Relaxed structures from a DFT study of interstitial Ru at the Lomer edge dislocation in Si (Fd-3m)

They can include metastable forms and reference structures, such as a clean host or a free molecule. Learned potentials proposed many of the starting structures, and made any amorphous part.

The defect in the dipole's cell (RuSi560, charge -2), relaxed in r2SCAN:
561
Lattice="19.118 -19.3038 -1.9265 19.1181 19.3038 1.9234 0 0 15.3992" pbc="T T T"
Si 31.424 -6.179 -0.055
Si 29.569 -4.728 -0.146
Si 19.208 -17.244 -0.007
Si 21.223 -15.857 -0.005
Si 17.391 -15.843 -0.007
Si 15.894 -11.691 -0.002
Si 19.638 -11.731 -0.002
Si 23.481 -11.712 -0.004
Si 12.127 -11.573 -0.004
Si 14.049 -10.305 -0.002
Si 17.782 -10.324 0
Si 21.56 -10.328 0
Si 25.459 -10.34 -0.006
Si 8.285 -6.48 -0.001
Si 12.12 -6.479 -0.001
Si 15.828 -6.315 0
Si 19.536 -6.186 0
Si 23.432 -6.119 0.011
Si 27.426 -5.974 -0.007
Si 10.202 -5.242 -0.002
Si 6.506 -5.027 -0.002
Si 13.899 -5.027 -0.001
Si 17.573 -4.814 0.002
Si 21.392 -4.787 0.004
Si 33.419 -4.772 -0.03
Si 25.323 -4.656 -0.016
Si 9.003 -1.245 -0.003
Si 11.381 -1.246 -0.002
Si 5.425 -0.76 -0.004
Si 14.951 -0.76 -0.003
Si 1.564 -0.704 -0.007
Si 18.796 -0.693 -0.002
Si 35.937 -0.667 -0.019
Si 22.628 -0.633 -0.008
Si 27.965 -2.334 0.637
Si 29.803 -3.302 1.749
Si 18.866 -18.588 1.919
Si 17.585 -14.486 1.918
Si 21.404 -14.485 1.92
Si 19.535 -13.101 1.922
Si 23.403 -13.118 1.92
Si 15.816 -13.011 1.919
Si 10.2 -9.024 1.925
Si 14.051 -9.021 1.925
Si 17.787 -8.985 1.925
Si 21.564 -8.937 1.927
Si 25.467 -8.899 1.917
Si 29.329 -8.913 1.912
Si 8.271 -7.755 1.925
Si 12.129 -7.755 1.924
Si 15.893 -7.629 1.926
Si 19.629 -7.556 1.926
Si 23.478 -7.54 1.925
Si 27.401 -7.446 1.896
Si 10.191 -3.996 1.924
Si 6.595 -3.726 1.923
Si 13.787 -3.728 1.925
Si 17.337 -3.46 1.927
Si 21.097 -3.428 1.929
Si 33.628 -3.375 1.897
Si 24.914 -3.321 1.929
Si 8.508 -2.477 1.923
Si 11.873 -2.48 1.924
Si 5.008 -2.095 1.922
Si 15.366 -2.094 1.924
Si 19.118 -2.037 1.926
Si 22.891 -2.002 1.926
Si 35.665 -2.027 1.908
Si 31.801 -1.926 1.867
Si 7.942 1.904 1.922
Si 12.436 1.902 1.923
Si 3.947 2.03 1.921
Si 16.426 2.031 1.925
Si 20.271 2.071 1.932
Si 34.525 2.093 1.907
Si 27.587 2.431 1.891
Si 30.967 2.424 1.901
Si 10.19 3.123 1.921
Si 6.05 3.355 1.921
Si 14.329 3.351 1.923
Si 18.266 3.448 1.926
Si 25.681 3.711 1.923
Si 32.894 3.684 1.913
Si 29.283 3.948 1.908
Si 8.264 7.504 1.919
Si 12.135 7.491 1.917
Si 16.045 7.564 1.92
Si 19.875 7.572 1.924
Si 23.616 7.618 1.923
Si 27.384 7.732 1.923
Si 10.206 8.942 1.914
Si 14.076 8.925 1.912
Si 17.959 8.961 1.919
Si 21.73 8.981 1.922
Si 25.463 9.001 1.924
Si 29.315 8.999 1.922
Si 23.702 12.986 1.921
Si 16.172 13.116 1.907
Si 20.013 13.1 1.917
Si 18.161 14.491 1.913
Si 21.958 14.485 1.919
Si 26.338 -1.501 2.005
Si 24.008 2.168 1.972
Si 22.053 3.514 1.951
Si 19.21 -17.244 3.845
Si 21.225 -15.856 3.846
Si 17.396 -15.841 3.844
Si 15.891 -11.695 3.846
Si 19.635 -11.733 3.849
Si 23.48 -11.712 3.845
Si 12.123 -11.583 3.847
Si 14.044 -10.311 3.848
Si 17.779 -10.325 3.849
Si 25.458 -10.338 3.842
Si 8.281 -6.479 3.85
Si 12.116 -6.48 3.85
Si 27.364 -5.977 3.804
Si 31.307 -6.04 3.824
Si 10.198 -5.242 3.849
Si 6.501 -5.026 3.849
Si 25.266 -4.694 3.843
Si 33.377 -4.742 3.832
Si 29.37 -4.544 3.781
Si 9.003 -1.244 3.849
Si 11.383 -1.245 3.85
Si 5.422 -0.761 3.848
Si 1.559 -0.704 3.846
Si 35.929 -0.668 3.838
Si 31.991 -0.564 3.821
Si 7.552 0.552 3.848
Si 12.829 0.551 3.849
Si 3.617 0.675 3.847
Si 34.113 0.76 3.834
Si 28.087 1.237 3.839
Si 30.481 1.196 3.834
Si 10.192 4.585 3.846
Si 14.21 4.747 3.848
Si 6.176 4.755 3.846
Si 25.605 5.013 3.849
Si 33.006 4.996 3.836
Si 29.305 5.206 3.834
Si 12.155 6.046 3.845
Si 8.235 6.055 3.845
Si 16.108 6.168 3.849
Si 23.679 6.307 3.85
Si 31.224 6.448 3.839
Si 27.393 6.456 3.849
Si 17.973 10.345 3.847
Si 21.738 10.314 3.848
Si 25.468 10.284 3.85
Si 16.063 11.728 3.842
Si 19.898 11.738 3.845
Si 23.628 11.675 3.848
Si 12.185 11.784 3.842
Si 22.152 15.842 3.845
Si 18.366 15.86 3.839
Si 20.355 17.253 3.842
Si 21.556 -10.331 3.85
Si 15.823 -6.317 3.852
Si 19.523 -6.193 3.856
Si 23.393 -6.145 3.857
Si 13.896 -5.028 3.85
Si 17.567 -4.814 3.852
Si 21.375 -4.791 3.854
Si 14.958 -0.76 3.852
Si 18.814 -0.698 3.858
Si 22.664 -0.653 3.868
Si 16.759 0.678 3.853
Si 20.619 0.727 3.858
Si 24.41 0.855 3.928
Si 18.102 4.813 3.853
Si 21.894 4.851 3.873
Si 19.955 6.219 3.858
Si 14.093 10.344 3.851
Si 26.491 -0.417 4.026
Si 27.386 -7.429 5.749
Si 29.32 -3.091 5.731
Si 18.86 -18.589 5.769
Si 17.587 -14.485 5.771
Si 21.406 -14.483 5.771
Si 19.538 -13.099 5.775
Si 23.404 -13.115 5.772
Si 15.82 -13.008 5.773
Si 10.2 -9.024 5.775
Si 14.049 -9.023 5.774
Si 17.782 -8.991 5.778
Si 21.557 -8.941 5.779
Si 25.461 -8.896 5.764
Si 29.316 -8.897 5.757
Si 8.271 -7.755 5.774
Si 12.128 -7.755 5.775
Si 15.89 -7.632 5.776
Si 19.622 -7.561 5.781
Si 23.469 -7.544 5.783
Si 10.196 -3.994 5.774
Si 6.589 -3.724 5.774
Si 13.804 -3.725 5.775
Si 17.382 -3.458 5.778
Si 21.203 -3.428 5.785
Si 25.144 -3.327 5.792
Si 33.481 -3.344 5.759
Si 8.509 -2.478 5.774
Si 11.884 -2.48 5.774
Si 4.996 -2.096 5.772
Si 15.395 -2.096 5.775
Si 19.185 -2.045 5.78
Si 23.036 -2.003 5.79
Si 35.586 -2.019 5.764
Si 27.027 -1.874 5.828
Si 31.585 -1.895 5.755
Si 7.943 1.904 5.772
Si 12.44 1.901 5.774
Si 3.948 2.031 5.772
Si 16.434 2.029 5.779
Si 20.287 2.063 5.787
Si 34.53 2.094 5.762
Si 24.033 2.152 5.844
Si 30.988 2.442 5.761
Si 27.617 2.477 5.767
Si 10.191 3.123 5.772
Si 14.333 3.35 5.774
Si 6.05 3.356 5.772
Si 18.278 3.44 5.777
Si 22.071 3.504 5.805
Si 25.689 3.717 5.779
Si 32.91 3.697 5.764
Si 29.314 3.979 5.772
Si 8.262 7.505 5.77
Si 12.133 7.494 5.77
Si 16.047 7.563 5.777
Si 19.875 7.574 5.784
Si 23.62 7.616 5.777
Si 27.388 7.729 5.777
Si 10.201 8.946 5.766
Si 14.077 8.923 5.774
Si 17.959 8.962 5.776
Si 21.733 8.98 5.774
Si 25.467 8.998 5.775
Si 29.317 8.998 5.773
Si 23.694 12.989 5.772
Si 16.138 13.131 5.767
Si 19.997 13.105 5.771
Si 18.139 14.497 5.767
Si 21.947 14.487 5.77
Si 19.21 -17.244 7.693
Si 21.225 -15.857 7.695
Si 17.395 -15.843 7.694
Si 15.892 -11.696 7.702
Si 19.64 -11.728 7.702
Si 23.482 -11.707 7.696
Si 12.129 -11.574 7.702
Si 14.05 -10.306 7.701
Si 17.78 -10.326 7.704
Si 21.561 -10.323 7.709
Si 25.459 -10.331 7.696
Si 8.281 -6.478 7.699
Si 12.119 -6.478 7.699
Si 15.828 -6.315 7.701
Si 19.534 -6.19 7.706
Si 23.405 -6.144 7.716
Si 27.359 -6.004 7.693
Si 31.283 -6.027 7.679
Si 10.199 -5.241 7.699
Si 6.499 -5.026 7.698
Si 13.9 -5.028 7.7
Si 17.577 -4.816 7.703
Si 21.394 -4.794 7.714
Si 25.291 -4.709 7.725
Si 33.35 -4.737 7.686
Si 29.323 -4.542 7.68
Si 9.006 -1.243 7.698
Si 11.388 -1.246 7.699
Si 5.419 -0.761 7.697
Si 14.972 -0.763 7.7
Si 1.552 -0.705 7.695
Si 18.842 -0.704 7.707
Si 22.716 -0.662 7.723
Si 35.915 -0.666 7.69
Si 31.969 -0.552 7.688
Si 12.838 0.548 7.698
Si 7.552 0.55 7.697
Si 3.614 0.674 7.696
Si 16.777 0.673 7.701
Si 20.653 0.716 7.709
Si 24.515 0.782 7.736
Si 34.103 0.763 7.688
Si 28.109 1.238 7.691
Si 30.495 1.227 7.7
Si 10.192 4.586 7.696
Si 14.212 4.747 7.698
Si 6.176 4.756 7.697
Si 18.109 4.807 7.702
Si 21.907 4.837 7.729
Si 25.61 5.01 7.709
Si 33.012 4.998 7.695
Si 29.314 5.208 7.711
Si 12.154 6.047 7.695
Si 8.234 6.056 7.696
Si 16.115 6.161 7.696
Si 19.964 6.21 7.709
Si 23.684 6.303 7.703
Si 27.398 6.454 7.703
Si 31.23 6.451 7.702
Si 21.735 10.317 7.698
Si 25.467 10.285 7.699
Si 14.071 10.369 7.689
Si 17.962 10.354 7.695
Si 16.051 11.737 7.692
Si 19.893 11.739 7.695
Si 23.626 11.676 7.697
Si 12.153 11.829 7.682
Si 22.13 15.845 7.695
Si 18.308 15.869 7.692
Si 20.323 17.254 7.693
Si 26.651 -0.547 7.768
Si 18.864 -18.59 9.617
Si 17.588 -14.484 9.619
Si 21.406 -14.483 9.619
Si 19.538 -13.099 9.623
Si 23.405 -13.114 9.62
Si 15.816 -13.012 9.627
Si 10.201 -9.023 9.625
Si 14.054 -9.019 9.625
Si 17.789 -8.985 9.628
Si 21.573 -8.925 9.637
Si 25.466 -8.895 9.627
Si 29.32 -8.902 9.615
Si 8.271 -7.754 9.624
Si 12.131 -7.754 9.624
Si 15.896 -7.628 9.627
Si 19.632 -7.555 9.633
Si 27.391 -7.435 9.636
Si 10.199 -3.994 9.623
Si 6.591 -3.723 9.622
Si 13.809 -3.724 9.624
Si 17.391 -3.457 9.628
Si 21.224 -3.421 9.64
Si 33.478 -3.343 9.614
Si 29.321 -3.105 9.631
Si 8.511 -2.478 9.622
Si 11.887 -2.48 9.623
Si 4.997 -2.097 9.621
Si 15.402 -2.097 9.625
Si 19.198 -2.047 9.633
Si 35.583 -2.021 9.614
Si 31.579 -1.9 9.615
Si 7.943 1.904 9.621
Si 12.443 1.9 9.621
Si 3.948 2.03 9.621
Si 16.443 2.026 9.625
Si 20.301 2.057 9.633
Si 34.529 2.093 9.616
Si 27.611 2.433 9.64
Si 30.994 2.442 9.64
Si 10.192 3.121 9.619
Si 14.338 3.346 9.621
Si 6.05 3.355 9.62
Si 18.29 3.434 9.622
Si 22.113 3.462 9.636
Si 25.699 3.7 9.631
Si 32.912 3.698 9.624
Si 29.3 3.953 9.637
Si 8.261 7.509 9.618
Si 12.128 7.5 9.614
Si 16.043 7.565 9.613
Si 19.867 7.584 9.62
Si 23.62 7.619 9.625
Si 27.389 7.732 9.626
Si 14.072 8.928 9.606
Si 10.195 8.956 9.614
Si 17.952 8.967 9.616
Si 21.731 8.981 9.621
Si 25.467 9.001 9.623
Si 29.318 8.999 9.624
Si 23.691 12.99 9.621
Si 16.122 13.14 9.614
Si 19.988 13.109 9.618
Si 18.126 14.498 9.616
Si 21.94 14.487 9.62
Si 23.49 -7.52 9.658
Si 25.186 -3.314 9.661
Si 23.064 -2.003 9.655
Si 27.064 -1.847 9.727
Si 24.095 2.084 9.676
Si 19.211 -17.243 11.541
Si 21.226 -15.856 11.543
Si 17.396 -15.84 11.541
Si 15.893 -11.693 11.549
Si 19.639 -11.73 11.549
Si 23.482 -11.71 11.547
Si 12.126 -11.576 11.549
Si 14.048 -10.307 11.549
Si 25.46 -10.337 11.55
Si 8.284 -6.478 11.548
Si 12.122 -6.477 11.549
Si 31.32 -6.066 11.511
Si 10.202 -5.241 11.548
Si 6.502 -5.027 11.547
Si 13.904 -5.027 11.549
Si 33.371 -4.752 11.533
Si 9.008 -1.243 11.547
Si 11.388 -1.246 11.548
Si 5.423 -0.761 11.545
Si 14.971 -0.762 11.549
Si 1.557 -0.705 11.543
Si 35.923 -0.667 11.539
Si 31.983 -0.565 11.549
Si 12.837 0.549 11.547
Si 7.554 0.55 11.545
Si 3.617 0.675 11.545
Si 16.776 0.673 11.55
Si 34.105 0.755 11.536
Si 10.191 4.586 11.542
Si 14.21 4.748 11.541
Si 6.176 4.756 11.544
Si 18.106 4.807 11.541
Si 21.893 4.85 11.531
Si 12.153 6.047 11.538
Si 8.234 6.056 11.543
Si 16.114 6.159 11.534
Si 19.955 6.217 11.535
Si 23.682 6.303 11.546
Si 31.228 6.45 11.548
Si 27.394 6.455 11.55
Si 21.735 10.317 11.544
Si 25.467 10.286 11.548
Si 14.078 10.357 11.523
Si 17.964 10.351 11.541
Si 16.052 11.733 11.535
Si 19.893 11.739 11.542
Si 23.625 11.676 11.545
Si 12.165 11.81 11.521
Si 22.13 15.845 11.544
Si 18.307 15.869 11.541
Si 20.323 17.253 11.543
Si 17.782 -10.325 11.551
Si 21.56 -10.327 11.554
Si 15.834 -6.312 11.551
Si 19.546 -6.182 11.557
Si 23.45 -6.091 11.586
Si 27.388 -5.971 11.559
Si 17.584 -4.813 11.554
Si 21.408 -4.785 11.571
Si 25.341 -4.62 11.644
Si 29.403 -4.576 11.551
Si 18.842 -0.699 11.556
Si 22.725 -0.645 11.582
Si 20.654 0.717 11.556
Si 24.575 0.74 11.585
Si 28.085 1.162 11.56
Si 30.479 1.198 11.56
Si 25.609 5.01 11.551
Si 33.007 4.995 11.554
Si 29.31 5.21 11.554
Si 26.712 -0.706 11.815
Si 31.638 -1.968 13.444
Si 23.996 2.164 13.418
Si 22.051 3.518 13.45
Si 14.085 8.909 13.441
Si 18.87 -18.589 13.465
Si 17.586 -14.485 13.468
Si 21.405 -14.485 13.47
Si 19.536 -13.1 13.472
Si 23.404 -13.118 13.47
Si 15.818 -13.009 13.474
Si 10.201 -9.023 13.473
Si 14.053 -9.019 13.473
Si 17.788 -8.985 13.474
Si 21.571 -8.93 13.477
Si 25.471 -8.894 13.474
Si 29.332 -8.913 13.46
Si 8.272 -7.755 13.472
Si 12.13 -7.755 13.473
Si 15.895 -7.629 13.474
Si 19.63 -7.557 13.477
Si 23.485 -7.528 13.487
Si 27.404 -7.44 13.472
Si 10.2 -3.995 13.473
Si 6.595 -3.725 13.471
Si 13.807 -3.724 13.474
Si 17.386 -3.453 13.477
Si 21.226 -3.401 13.488
Si 33.543 -3.355 13.457
Si 29.404 -3.118 13.452
Si 8.513 -2.479 13.471
Si 11.886 -2.479 13.473
Si 5.006 -2.096 13.471
Si 15.396 -2.095 13.474
Si 19.191 -2.043 13.481
Si 23.083 -2.004 13.496
Si 35.623 -2.031 13.46
Si 7.943 1.905 13.47
Si 12.436 1.902 13.469
Si 3.949 2.031 13.47
Si 16.426 2.032 13.469
Si 20.273 2.07 13.471
Si 34.533 2.097 13.457
Si 27.6 2.446 13.457
Si 30.972 2.427 13.488
Si 10.19 3.123 13.468
Si 6.051 3.356 13.47
Si 14.328 3.351 13.468
Si 18.269 3.443 13.471
Si 25.677 3.703 13.472
Si 32.898 3.684 13.479
Si 29.293 3.957 13.477
Si 8.263 7.504 13.468
Si 12.134 7.491 13.462
Si 16.052 7.555 13.454
Si 19.878 7.569 13.467
Si 23.618 7.616 13.47
Si 27.385 7.732 13.474
Si 10.202 8.943 13.464
Si 17.962 8.956 13.463
Si 21.732 8.979 13.468
Si 25.464 9 13.472
Si 29.316 8.999 13.473
Si 23.695 12.989 13.47
Si 16.138 13.132 13.458
Si 19.997 13.106 13.466
Si 18.138 14.495 13.464
Si 21.947 14.486 13.469
Si 25.348 -3.108 13.566
Ru 27.299 -1.873 13.841
Si 32.012 -0.564 15.337
Si 26.244 -0.419 15.32
Si 12.209 11.753 15.338
Si 7.554 0.552 15.395
Si 12.825 0.552 15.396
Si 3.62 0.676 15.395
Si 16.748 0.68 15.396
Si 20.595 0.73 15.403
Si 34.118 0.761 15.375
Si 24.312 0.946 15.385
Si 28.025 1.152 15.358
Si 30.445 1.155 15.395
Si 10.192 4.585 15.394
Si 14.21 4.747 15.394
Si 6.176 4.755 15.395
Si 18.101 4.812 15.396
Si 21.901 4.839 15.4
Si 25.6 5.01 15.394
Si 33.008 4.999 15.395
Si 29.305 5.213 15.395
Si 12.155 6.046 15.391
Si 8.235 6.054 15.394
Si 16.108 6.168 15.391
Si 19.96 6.211 15.398
Si 23.677 6.306 15.398
Si 27.388 6.455 15.398
Si 31.225 6.451 15.397
Si 14.108 10.322 15.36
Si 17.977 10.342 15.387
Si 21.74 10.313 15.393
Si 25.468 10.284 15.396
Si 16.068 11.721 15.378
Si 19.901 11.736 15.39
Si 23.628 11.675 15.395
Si 22.145 15.843 15.394
Si 18.34 15.865 15.389
Si 20.342 17.252 15.392
